Relaxed structures from a DFT study of self-trapped holes (a peroxide at charge +2) in amorphous In-Ga-Zn oxide (In:Ga:Zn = 3:2:1)

They can include metastable forms and reference structures, such as a clean host or a free molecule. Learned potentials proposed many of the starting structures, and made any amorphous part.

A periodic cell (Ga24In36O102Zn12, charge +2), relaxed in r2SCAN:
174
Lattice="13.0718 0 0 0 13.0718 0 0 0 13.0718" pbc="T T T"
In 2.263 12.71 0.194
O 9.032 1.575 0.268
O 3.626 2.771 0.301
O 2.299 10.608 0.279
In 12.619 2.701 0.35
O 10.987 3.921 0.436
O 9.469 6.706 0.364
O 4.465 13.039 0.403
Ga 11.053 5.748 0.537
Ga 5.864 8.927 0.532
Zn 9.727 8.591 0.648
Zn 9.134 3.463 0.712
O 6.538 6.234 0.828
O 7.753 9.205 0.754
Ga 4.863 1.667 1.107
Ga 1.123 9.427 1.093
O 11.772 0.948 1.214
Ga 2.335 3.763 1.217
O 3.007 5.58 1.313
Ga 5.586 11.848 1.333
O 7.323 12.41 1.372
O 1.059 7.674 1.715
O 12.737 10.611 1.69
O 0.548 3.278 2.144
O 2.151 0.19 2.265
O 11.568 6.061 2.269
O 5.482 8.828 2.344
O 8.581 4.05 2.482
O 9.842 9.058 2.57
In 7.141 5.522 2.683
O 4.594 11.299 2.722
O 5.186 1.433 2.882
O 2.016 9.815 2.87
Ga 11.459 0.706 3.014
O 2.934 3.463 2.989
In 7.612 9.097 3.012
Zn 8.369 12.713 3.04
O 10.349 12.33 3.088
Ga 3.891 9.521 3.164
In 1.147 11.692 3.188
In 11.261 10.421 3.271
In 12.549 4.632 3.459
In 3.322 5.721 3.48
O 8.269 7.045 3.456
In 1.441 1.945 3.636
O 11.036 2.455 3.593
Ga 9.24 2.908 3.731
O 5.406 5.016 3.673
In 10.467 7.212 3.689
O 8.161 1.424 3.838
In 1.04 7.943 3.81
O 7.683 11.065 3.797
O 3.286 7.805 3.936
O 13.044 0.468 3.965
In 4.314 12.892 3.951
O 1.205 5.816 4.115
O 12.112 8.575 4.142
In 4.487 2.918 4.282
O 12.81 11.113 4.64
O 3.077 1.328 4.848
O 11.233 5.512 4.856
O 2.846 11.52 4.944
O 3.738 10.322 4.989
O 0.267 3.26 5.066
O 7.157 8.881 5.144
O 3.465 4.658 5.413
Zn 8 7.2 5.539
O 9.419 3.174 5.608
Ga 7.862 10.65 5.564
In 7.532 1.736 5.803
In 11.465 2.491 5.811
O 9.847 7.57 5.847
O 5.805 2.987 5.871
Zn 3.158 8.595 5.859
Zn 12.645 9.546 5.94
Ga 12.718 12.553 5.898
In 1.441 4.815 6.044
In 5.481 5.201 5.965
O 5.099 12.992 5.979
O 11.124 0.434 6.091
O 7.489 5.507 6.15
O 1.267 8.41 6.06
O 9.598 10.477 6.161
O 4.886 7.221 6.267
O 7.945 12.781 6.275
Ga 11.295 6.444 6.47
Zn 5.8 8.971 6.542
In 3.046 13.051 6.633
O 0.992 0.467 6.698
O 12.964 5.699 7.149
O 6.702 10.596 7.092
O 12.36 11.157 7.139
O 11.863 8.197 7.23
In 9.865 12.257 7.221
Ga 6.321 12.369 7.191
In 8.734 4.369 7.3
In 9.887 8.914 7.623
O 4.073 9.108 7.587
O 7.993 2.462 7.724
O 1.987 3.871 7.827
O 11.992 2.637 7.897
O 10.359 5.548 7.862
Ga 4.207 7.147 8.022
In 0.642 7.655 8.024
O 3.198 1.45 8.143
In 0.963 2.043 8.131
O 4.883 5.252 8.099
In 3.984 3.343 8.317
O 2.472 6.693 8.386
O 8.015 8.17 8.363
O 3.237 11.943 8.448
O 6.543 0.032 8.851
O 10.294 10.635 8.894
O 9.364 0.2 8.97
In 11.973 4.705 8.979
Ga 3.828 10.29 8.959
Ga 12.131 11.083 8.956
Ga 7 1.806 9.108
O 8.097 4.98 9.339
In 10.849 1.501 9.511
O 5.732 3.105 9.464
Zn 8.968 6.779 9.506
O 12.239 12.866 9.501
O 5.175 7.468 9.606
Ga 3.079 0.296 9.727
O 0.028 6.525 9.742
In 6.131 5.534 9.825
O 13.001 9.736 9.844
In 1.863 5.341 9.899
O 10.421 7.938 9.857
In 6.799 8.919 9.918
Zn 8.06 12.176 9.901
O 1.389 1.177 10.034
O 10.457 3.513 9.952
O 2.726 9.288 10.021
O 5.376 10.501 9.972
O 0.411 3.731 10.092
O 3.071 3.555 10.429
Ga 8.812 3.805 10.637
Zn 9.894 9.679 10.614
O 4.545 0.915 10.696
O 8.014 2.118 10.664
O 8.109 10.368 10.82
O 7.503 7.086 11.014
Zn 3.681 7.978 10.958
Ga 0.017 0.309 11.121
In 12.174 7.984 11.081
O 2.856 12.091 11.188
Ga 1.568 2.814 11.279
In 1.497 10.342 11.299
In 5.08 12.069 11.401
In 4.83 2.865 11.458
O 11.535 1.333 11.604
O 5.447 4.852 11.62
O 2.718 6.358 11.591
O 7.182 12.723 11.631
O 0.164 11.854 12.107
Ga 7.556 1.306 12.319
O 8.399 4.471 12.263
O 10.857 9.315 12.314
O 12.289 6.337 12.423
O 0.746 8.645 12.359
O 1.082 1.405 12.502
Ga 7.885 6.219 12.6
O 4.772 7.982 12.552
O 1.201 4.08 12.771
O 10.049 11.893 12.813
O 5.724 10.685 12.95
In 8.059 11.158 12.872
Ga 10.511 0.56 13.001
O 6.188 2.248 13.025
In 4.54 5.982 13.026
Zn 11.767 10.913 13.025
In 1.195 6.515 13.07

A periodic cell (Ga24In36O102Zn12, charge +2), relaxed in HSE06:
174
Lattice="13.0718 0 0 0 13.0718 0 0 0 13.0718" pbc="T T T"
In 1.183 6.549 0.016
O 9.02 1.59 0.23
In 2.232 12.71 0.185
O 3.613 2.769 0.298
O 9.481 6.706 0.348
O 2.295 10.617 0.277
In 12.624 2.713 0.372
O 11 3.932 0.415
O 4.446 13.037 0.409
Ga 11.068 5.756 0.517
Ga 5.869 8.958 0.544
Zn 9.724 8.593 0.638
Zn 9.147 3.47 0.706
O 6.559 6.189 0.835
O 7.754 9.231 0.766
Ga 4.845 1.663 1.1
Ga 1.126 9.44 1.097
O 11.744 0.972 1.203
Ga 2.343 3.78 1.215
O 3.046 5.579 1.329
Ga 5.578 11.86 1.337
O 7.32 12.389 1.392
O 1.082 7.686 1.721
O 12.742 10.611 1.687
O 2.094 0.184 2.231
O 0.542 3.283 2.152
O 11.58 6.057 2.252
O 5.491 8.855 2.35
O 8.58 4.028 2.491
O 9.861 9.043 2.574
In 7.152 5.503 2.691
O 4.601 11.318 2.737
O 5.164 1.43 2.872
O 2.024 9.824 2.869
Ga 11.467 0.682 3
O 2.923 3.451 2.984
In 7.623 9.082 3.015
O 10.369 12.303 3.084
Zn 8.382 12.687 3.057
Ga 3.894 9.535 3.17
In 1.152 11.689 3.193
In 11.284 10.404 3.256
O 8.281 7.033 3.441
In 12.563 4.649 3.452
In 3.341 5.728 3.483
In 1.435 1.926 3.613
O 11.019 2.404 3.61
Ga 9.239 2.883 3.737
O 5.413 5.034 3.674
In 10.487 7.217 3.67
In 1.061 7.931 3.805
O 7.716 11.027 3.815
O 8.159 1.408 3.85
O 3.293 7.807 3.923
O 13.045 0.458 3.957
In 4.339 12.896 3.973
O 1.219 5.804 4.107
O 12.139 8.568 4.128
In 4.472 2.916 4.265
O 12.814 11.104 4.632
O 3.071 1.313 4.826
O 11.242 5.536 4.821
O 2.873 11.509 4.95
O 0.241 3.242 5.037
O 3.724 10.326 4.986
O 7.158 8.849 5.149
O 3.466 4.654 5.395
Zn 8.025 7.172 5.52
O 9.433 3.158 5.617
Ga 7.867 10.596 5.573
In 7.527 1.751 5.797
In 11.464 2.438 5.801
O 5.824 2.996 5.799
O 9.857 7.575 5.849
Zn 3.181 8.577 5.861
Zn 12.681 9.517 5.936
Ga 12.732 12.505 5.922
In 1.44 4.751 6.005
In 5.475 5.185 5.97
O 1.289 8.361 6.042
O 5.095 12.998 5.982
O 11.149 0.388 6.144
O 7.475 5.505 6.172
O 9.588 10.478 6.204
O 4.866 7.205 6.286
O 7.94 12.812 6.285
Ga 11.286 6.428 6.45
Zn 5.81 8.947 6.565
In 3.06 13.05 6.639
O 1.012 0.444 6.678
O 12.969 5.656 7.107
O 6.686 10.607 7.063
O 11.879 8.164 7.222
O 12.492 11.099 7.156
In 9.816 12.266 7.233
Ga 6.328 12.376 7.18
In 8.728 4.366 7.3
In 9.915 8.906 7.641
O 4.075 9.095 7.61
O 7.942 2.489 7.715
O 1.953 3.805 7.773
O 10.378 5.503 7.827
O 12.008 2.608 7.886
In 0.652 7.542 7.944
Ga 4.205 7.131 8.043
O 3.209 1.445 8.148
In 0.962 1.992 8.101
O 4.878 5.237 8.101
In 3.915 3.369 8.372
O 2.48 6.666 8.442
O 8.02 8.215 8.386
O 3.247 11.946 8.454
O 6.534 0.048 8.836
In 11.979 4.673 8.942
O 10.323 10.652 8.867
Ga 12.152 11.096 8.95
O 9.363 0.202 8.981
Ga 3.828 10.292 8.97
Ga 6.956 1.826 9.097
O 8.09 5 9.34
In 10.855 1.489 9.497
O 5.686 3.11 9.472
Zn 8.937 6.818 9.54
O 12.259 12.883 9.483
O 5.189 7.459 9.614
Ga 3.079 0.304 9.729
O 0.003 6.545 9.71
In 6.121 5.521 9.828
O 10.42 7.963 9.839
O 10.442 3.494 9.905
In 6.799 8.93 9.941
O 12.963 9.804 9.945
Zn 8.029 12.204 9.916
O 1.386 1.205 10.029
In 1.823 5.4 9.995
O 5.376 10.505 9.989
O 0.404 3.797 10.118
O 2.741 9.315 10.061
O 3.044 3.592 10.443
O 7.975 2.139 10.646
Ga 8.812 3.803 10.614
Zn 9.904 9.714 10.602
O 4.534 0.922 10.709
O 8.11 10.386 10.83
O 7.5 7.097 11.033
Zn 3.705 7.999 10.981
Ga 0.012 0.327 11.115
In 12.176 8.013 11.064
O 2.845 12.11 11.193
Ga 1.54 2.838 11.274
In 1.491 10.354 11.317
In 5.06 12.077 11.415
In 4.803 2.874 11.467
O 11.515 1.322 11.578
O 5.412 4.863 11.614
O 2.708 6.398 11.637
O 7.16 12.737 11.646
O 0.182 11.897 12.133
O 8.417 4.472 12.242
Ga 7.536 1.332 12.299
O 10.853 9.327 12.307
O 12.298 6.37 12.412
O 0.737 8.66 12.375
O 1.055 1.44 12.489
Ga 7.895 6.21 12.602
O 4.809 7.979 12.569
O 1.199 4.105 12.789
O 10.042 11.906 12.819
In 8.056 11.181 12.878
Ga 10.499 0.575 12.981
O 6.163 2.25 13.016
In 4.563 5.994 13.048
O 5.715 10.701 12.955
Zn 11.77 10.924 13.011

A periodic cell (Ga24In36O102Zn12, charge +1, net moment 1 μB), relaxed in r2SCAN:
174
Lattice="13.0718 0 0 0 13.0718 0 0 0 13.0718" pbc="T T T"
In 2.228 12.698 0.217
O 9.022 1.577 0.282
O 3.602 2.74 0.278
In 12.609 2.692 0.349
O 2.307 10.596 0.287
O 10.986 3.924 0.441
O 9.475 6.71 0.363
O 4.448 13.023 0.397
Ga 11.06 5.753 0.533
Ga 5.887 8.915 0.512
Zn 9.737 8.597 0.644
Zn 9.135 3.467 0.724
O 7.773 9.206 0.737
O 6.541 6.234 0.824
Ga 4.83 1.644 1.118
Ga 1.134 9.435 1.121
O 11.76 0.949 1.224
Ga 2.319 3.746 1.189
O 2.987 5.563 1.261
Ga 5.567 11.842 1.349
O 7.31 12.4 1.386
O 1.025 7.669 1.688
O 12.737 10.589 1.683
O 0.547 3.267 2.139
O 2.08 0.209 2.25
O 11.554 6.052 2.272
O 5.532 8.806 2.321
O 8.583 4.054 2.493
O 9.842 9.061 2.571
In 7.145 5.534 2.687
O 4.535 11.288 2.698
O 5.149 1.368 2.89
O 2.958 3.458 2.948
O 2.043 9.793 2.909
Ga 11.466 0.694 3.025
In 7.621 9.106 3.019
O 10.339 12.332 3.077
Zn 8.359 12.718 3.05
Ga 3.947 9.461 3.176
In 11.276 10.421 3.256
In 1.227 11.687 3.313
In 3.303 5.645 3.44
In 12.515 4.603 3.457
O 8.268 7.05 3.475
In 1.445 1.934 3.635
O 11.028 2.45 3.598
Ga 9.235 2.908 3.745
O 5.418 4.98 3.662
In 10.459 7.213 3.694
O 8.144 1.433 3.85
O 3.247 7.692 3.812
In 1.034 7.895 3.773
O 7.69 11.072 3.822
O 13.023 0.485 4.016
In 4.27 12.825 4.019
O 1.174 5.766 4.093
O 12.119 8.559 4.134
In 4.505 2.892 4.277
O 12.755 11.119 4.645
O 3.077 1.412 4.868
O 11.209 5.509 4.856
O 4.225 9.943 4.975
O 2.652 11.776 4.954
O 0.247 3.254 5.064
O 7.175 8.892 5.152
O 3.461 4.631 5.397
O 9.419 3.169 5.62
Zn 7.986 7.23 5.601
Ga 7.872 10.65 5.591
In 7.519 1.747 5.819
In 11.47 2.458 5.822
Zn 3.159 8.503 5.766
O 5.8 3.004 5.897
In 5.465 5.228 5.94
O 9.851 7.581 5.857
Zn 12.692 9.543 5.92
Ga 12.718 12.558 5.925
In 1.439 4.794 6.019
O 1.286 8.36 6.018
O 5.074 13.024 6.015
O 11.103 0.411 6.136
O 7.481 5.518 6.155
O 4.846 7.232 6.22
O 9.607 10.497 6.188
Zn 5.588 9.195 6.269
O 7.932 12.798 6.295
Ga 11.298 6.442 6.464
In 2.964 0.002 6.628
O 0.92 0.559 6.741
O 12.966 5.687 7.136
O 6.692 10.604 7.105
O 11.895 8.195 7.217
O 12.497 11.133 7.16
Ga 6.296 12.375 7.2
In 8.732 4.379 7.3
In 9.821 12.275 7.263
In 9.927 8.922 7.629
O 4.051 9.114 7.598
O 8.007 2.469 7.741
O 2.011 3.915 7.832
O 11.963 2.661 7.908
O 10.359 5.559 7.865
Ga 4.239 7.2 7.994
In 0.67 7.62 7.99
O 3.183 1.469 8.147
O 4.897 5.27 8.084
In 0.955 2.104 8.181
In 4.017 3.343 8.265
O 2.506 6.719 8.396
O 8.074 8.166 8.37
O 3.221 11.96 8.452
O 6.544 0.043 8.857
O 10.327 10.656 8.883
O 9.349 0.22 9.014
In 11.964 4.716 8.987
Ga 3.82 10.304 8.95
Ga 12.164 11.099 8.954
Ga 7.005 1.811 9.117
O 8.104 4.986 9.346
In 10.85 1.516 9.525
O 5.733 3.11 9.455
Zn 8.982 6.79 9.528
O 12.229 12.879 9.517
O 5.199 7.483 9.594
Ga 3.08 0.304 9.726
O 0.044 6.511 9.729
In 6.134 5.546 9.814
In 6.804 8.95 9.845
In 1.89 5.324 9.86
O 10.449 7.952 9.851
O 12.997 9.763 9.886
Zn 8.03 12.187 9.919
O 10.461 3.527 9.989
O 2.737 9.306 10.036
O 5.375 10.523 9.966
O 1.391 1.172 10.05
O 0.42 3.699 10.052
O 3.072 3.546 10.424
Ga 8.806 3.812 10.65
Zn 9.908 9.695 10.608
O 4.552 0.913 10.692
O 7.995 2.132 10.687
O 8.115 10.378 10.803
Zn 3.692 7.975 10.937
O 7.513 7.097 11.012
Ga 0.013 0.314 11.134
In 12.196 7.993 11.074
O 2.847 12.103 11.201
Ga 1.572 2.811 11.281
In 1.505 10.346 11.316
In 5.057 12.066 11.422
In 4.828 2.861 11.451
O 11.523 1.335 11.62
O 5.457 4.848 11.609
O 2.729 6.349 11.562
O 7.168 12.73 11.649
O 0.168 11.865 12.13
Ga 7.539 1.312 12.34
O 8.395 4.475 12.277
O 10.863 9.318 12.307
O 12.289 6.333 12.409
O 0.763 8.635 12.351
O 1.067 1.41 12.507
O 4.771 7.981 12.544
Ga 7.889 6.229 12.596
O 1.18 4.076 12.75
O 10.043 11.889 12.817
In 8.048 11.16 12.874
Ga 10.499 0.556 13.015
O 6.165 2.245 13.046
In 4.542 5.981 13.009
In 1.205 6.52 13.041
O 5.73 10.681 12.956
Zn 11.77 10.908 13.035

A periodic cell (Ga24In36O102Zn12, charge +1, net moment 1 μB), relaxed in HSE06:
174
Lattice="13.0718 0 0 0 13.0718 0 0 0 13.0718" pbc="T T T"
O 9.015 1.589 0.242
In 2.207 12.696 0.213
O 3.599 2.744 0.281
O 9.488 6.707 0.346
O 2.298 10.605 0.283
In 12.618 2.7 0.375
O 11.002 3.931 0.423
O 4.435 13.023 0.401
Ga 11.076 5.758 0.521
Ga 5.887 8.947 0.523
Zn 9.731 8.595 0.64
Zn 9.149 3.473 0.715
O 7.77 9.229 0.748
O 6.56 6.185 0.831
Ga 4.823 1.642 1.11
Ga 1.127 9.45 1.123
O 11.736 0.971 1.217
Ga 2.331 3.763 1.19
O 3.019 5.567 1.273
Ga 5.564 11.853 1.348
O 7.311 12.378 1.399
O 1.041 7.684 1.696
O 12.729 10.579 1.668
O 2.04 0.196 2.231
O 0.546 3.272 2.153
O 11.562 6.047 2.263
O 5.532 8.831 2.326
O 8.58 4.033 2.497
O 9.858 9.05 2.576
In 7.154 5.516 2.697
O 4.552 11.306 2.712
O 5.135 1.373 2.88
O 2.95 3.462 2.949
O 2.047 9.803 2.903
Ga 11.481 0.675 3.017
In 7.628 9.093 3.02
O 10.368 12.306 3.079
Zn 8.381 12.69 3.061
Ga 3.942 9.477 3.178
In 11.304 10.406 3.239
In 1.261 11.687 3.341
In 3.318 5.655 3.446
In 12.533 4.623 3.457
O 8.278 7.039 3.459
In 1.443 1.924 3.62
O 11.021 2.411 3.612
Ga 9.241 2.887 3.743
O 5.418 5.01 3.663
In 10.474 7.22 3.681
O 3.248 7.699 3.808
In 1.047 7.888 3.772
O 7.721 11.039 3.831
O 8.158 1.414 3.853
O 13.032 0.479 4.012
In 4.303 12.833 4.031
O 1.187 5.763 4.094
O 12.137 8.557 4.123
In 4.491 2.892 4.263
O 12.778 11.111 4.639
O 3.075 1.395 4.843
O 11.221 5.533 4.829
O 0.23 3.244 5.047
O 4.187 9.967 4.979
O 2.711 11.746 4.964
O 7.159 8.867 5.146
O 3.461 4.628 5.387
O 9.432 3.162 5.621
Zn 8.002 7.212 5.577
Ga 7.87 10.598 5.591
In 7.526 1.76 5.804
In 11.468 2.428 5.814
O 5.839 3.016 5.806
Zn 3.167 8.478 5.774
In 5.458 5.21 5.949
O 9.855 7.582 5.861
Zn 12.709 9.524 5.923
Ga 12.728 12.527 5.935
In 1.438 4.747 5.997
O 1.291 8.328 6.011
O 5.079 13.041 6.014
O 11.125 0.387 6.163
O 7.462 5.524 6.181
O 4.82 7.214 6.241
O 9.588 10.49 6.224
Zn 5.582 9.176 6.293
O 7.937 12.83 6.299
Ga 11.287 6.431 6.451
In 2.99 13.069 6.632
O 0.949 0.522 6.724
O 12.967 5.656 7.104
O 6.674 10.623 7.068
O 11.9 8.17 7.216
O 12.545 11.104 7.165
Ga 6.313 12.393 7.184
In 8.721 4.381 7.295
In 9.799 12.277 7.256
In 9.943 8.914 7.645
O 4.044 9.099 7.621
O 7.961 2.496 7.726
O 1.969 3.865 7.802
O 10.375 5.511 7.832
O 11.985 2.63 7.899
In 0.669 7.537 7.934
Ga 4.229 7.186 8.017
O 3.189 1.467 8.149
In 0.956 2.055 8.15
O 4.888 5.255 8.091
In 3.942 3.372 8.343
O 2.502 6.697 8.443
O 8.08 8.211 8.403
O 3.232 11.963 8.458
O 6.542 0.059 8.842
O 10.345 10.659 8.87
Ga 12.174 11.105 8.95
O 9.361 0.212 9.009
In 11.969 4.687 8.956
Ga 3.82 10.305 8.961
Ga 6.967 1.832 9.101
O 8.097 5.002 9.346
In 10.858 1.499 9.511
O 5.693 3.113 9.466
O 12.252 12.889 9.501
Zn 8.954 6.822 9.563
O 5.21 7.474 9.602
Ga 3.076 0.309 9.728
O 0.016 6.524 9.704
In 6.126 5.537 9.819
O 10.45 7.958 9.848
O 10.448 3.504 9.94
In 1.845 5.37 9.94
In 6.802 8.957 9.873
O 12.976 9.809 9.946
Zn 8.014 12.211 9.925
O 1.386 1.199 10.044
O 5.377 10.527 9.976
O 0.409 3.757 10.082
O 2.756 9.331 10.078
O 3.048 3.576 10.439
Ga 8.807 3.808 10.625
Zn 9.91 9.712 10.599
O 4.54 0.92 10.7
O 7.967 2.145 10.662
O 8.114 10.39 10.814
O 7.505 7.1 11.032
Zn 3.709 7.986 10.959
Ga 0.011 0.324 11.13
In 12.196 8.012 11.065
O 2.838 12.119 11.206
Ga 1.544 2.828 11.28
In 1.498 10.355 11.327
In 5.043 12.074 11.425
In 4.806 2.868 11.462
O 11.51 1.32 11.596
O 5.421 4.857 11.602
O 2.715 6.379 11.599
O 7.153 12.74 11.656
O 0.178 11.891 12.141
Ga 7.527 1.332 12.315
O 8.415 4.473 12.254
O 10.854 9.323 12.301
O 12.305 6.361 12.409
O 0.751 8.65 12.361
O 1.046 1.43 12.498
Ga 7.899 6.215 12.601
O 4.804 7.974 12.561
O 1.181 4.084 12.77
O 10.035 11.901 12.822
In 8.047 11.178 12.874
Ga 10.492 0.568 12.997
O 6.149 2.243 13.032
In 4.565 5.99 13.031
O 5.721 10.697 12.954
Zn 11.768 10.914 13.018
In 1.202 6.557 13.06

A periodic cell (Ga24In36O102Zn12, charge +1, net moment 1 μB), relaxed in r2SCAN:
174
Lattice="13.0718 0 0 0 13.0718 0 0 0 13.0718" pbc="T T T"
In 1.215 6.525 0.005
O 9.012 1.555 0.286
O 3.609 2.72 0.292
O 9.479 6.682 0.3
O 2.303 10.576 0.34
In 2.227 12.677 0.272
In 12.605 2.682 0.375
O 10.977 3.904 0.405
Ga 5.929 8.887 0.44
O 4.439 12.985 0.444
Ga 11.062 5.729 0.514
Zn 9.743 8.562 0.604
Zn 9.131 3.449 0.711
O 7.803 9.19 0.679
O 6.536 6.194 0.821
Ga 4.835 1.619 1.132
O 11.761 0.934 1.237
Ga 2.328 3.725 1.201
Ga 1.111 9.423 1.165
O 2.993 5.537 1.26
Ga 5.564 11.802 1.399
O 7.296 12.386 1.39
O 1.042 7.661 1.746
O 12.729 10.601 1.718
O 0.551 3.266 2.162
O 5.577 8.788 2.239
O 11.558 6.022 2.253
O 2.165 0.132 2.369
O 8.598 4.021 2.485
O 9.849 9.021 2.533
In 7.148 5.486 2.687
O 4.549 11.226 2.767
O 5.103 1.311 2.908
Ga 11.446 0.68 3.036
O 2.962 3.435 2.969
In 7.644 9.06 2.983
Ga 3.955 9.368 3.043
O 2.033 9.804 2.963
O 10.313 12.327 3.057
Zn 8.334 12.713 3.059
In 11.219 10.407 3.252
O 8.302 6.997 3.425
In 1.12 11.666 3.363
In 12.555 4.636 3.476
In 3.34 5.594 3.456
O 11.041 2.431 3.615
O 3.306 7.649 3.621
In 1.418 1.952 3.679
O 5.439 4.91 3.677
In 10.481 7.193 3.679
Ga 9.252 2.897 3.753
O 7.724 11.031 3.791
O 8.146 1.429 3.853
In 1.12 7.929 3.869
O 13.016 0.477 4.013
In 4.05 12.797 3.978
O 1.217 5.793 4.14
O 12.132 8.542 4.122
In 4.526 2.849 4.291
O 12.624 11.139 4.673
O 4.285 9.59 4.848
O 3.043 1.408 4.9
O 11.219 5.496 4.853
O 0.259 3.274 5.082
O 7.272 8.831 5.096
O 2.452 11.689 5.137
O 3.491 4.612 5.422
O 9.443 3.135 5.631
Zn 8.004 7.146 5.562
Ga 7.869 10.585 5.559
In 7.553 1.734 5.831
In 11.49 2.444 5.838
O 5.792 2.927 5.935
O 9.861 7.558 5.855
Zn 12.562 9.55 5.915
In 5.506 5.162 6.004
O 1.285 8.606 6.023
Zn 2.722 9.877 5.966
Ga 12.698 12.559 5.983
O 4.948 12.88 5.985
In 1.473 4.803 6.053
O 7.545 5.404 6.072
O 11.077 0.401 6.168
Zn 5.596 9.04 6.156
O 9.601 10.49 6.198
O 5.114 7.179 6.334
O 7.884 12.769 6.28
Ga 11.306 6.433 6.463
In 2.9 0.058 6.667
O 0.857 0.641 6.762
O 6.624 10.533 7.015
O 12.992 5.734 7.116
Ga 6.237 12.313 7.142
O 11.88 8.195 7.234
O 12.57 11.129 7.201
In 8.766 4.348 7.317
In 9.767 12.27 7.27
O 3.895 9.244 7.502
In 9.904 8.9 7.627
O 8.035 2.44 7.758
O 11.937 2.678 7.93
O 2 3.931 7.876
O 10.377 5.548 7.868
Ga 4.163 7.31 7.881
In 0.678 7.672 7.971
O 4.848 5.229 8.107
O 3.143 1.474 8.198
In 0.92 2.136 8.25
In 4.011 3.323 8.301
O 2.489 6.741 8.354
O 8.074 8.152 8.379
O 3.133 11.958 8.484
O 6.518 -0.001 8.802
O 10.329 10.637 8.876
O 9.328 0.199 9.033
In 11.955 4.726 9.019
Ga 3.805 10.321 8.977
Ga 12.16 11.093 8.977
Ga 6.997 1.763 9.101
O 8.074 4.989 9.333
In 10.825 1.507 9.545
O 5.734 3.053 9.462
Zn 8.967 6.78 9.548
O 5.15 7.547 9.499
O 12.213 12.87 9.555
O 0.054 6.517 9.715
Ga 3.051 0.29 9.769
In 1.893 5.324 9.836
In 6.094 5.601 9.778
In 6.786 8.956 9.815
O 10.44 7.926 9.874
O 12.996 9.754 9.909
Zn 7.984 12.163 9.904
O 10.43 3.524 9.99
O 5.369 10.541 9.959
O 1.372 1.169 10.102
O 0.411 3.689 10.071
O 2.731 9.307 10.056
O 3.063 3.538 10.451
Ga 8.76 3.797 10.63
Zn 9.902 9.683 10.603
O 4.534 0.893 10.719
O 7.988 2.099 10.677
O 8.105 10.364 10.791
Zn 3.687 7.944 10.905
O 7.46 7.083 11
In 12.202 7.981 11.077
Ga 0.004 0.301 11.173
O 2.836 12.084 11.245
Ga 1.572 2.805 11.319
In 1.503 10.33 11.353
In 4.838 2.854 11.452
In 5.041 12.055 11.457
O 11.524 1.334 11.641
O 5.445 4.855 11.572
O 2.712 6.343 11.558
O 7.153 12.716 11.644
O 0.171 11.853 12.168
Ga 7.536 1.296 12.334
O 8.362 4.441 12.268
O 10.876 9.316 12.297
O 12.31 6.322 12.412
O 0.75 8.632 12.395
O 4.794 7.953 12.494
O 1.077 1.386 12.565
Ga 7.867 6.197 12.578
O 1.175 4.053 12.774
O 10.043 11.88 12.82
In 8.048 11.161 12.87
Ga 10.497 0.546 13.028
In 4.54 5.964 13.002
O 5.723 10.673 12.971
Zn 11.765 10.897 13.048
O 6.161 2.223 13.052
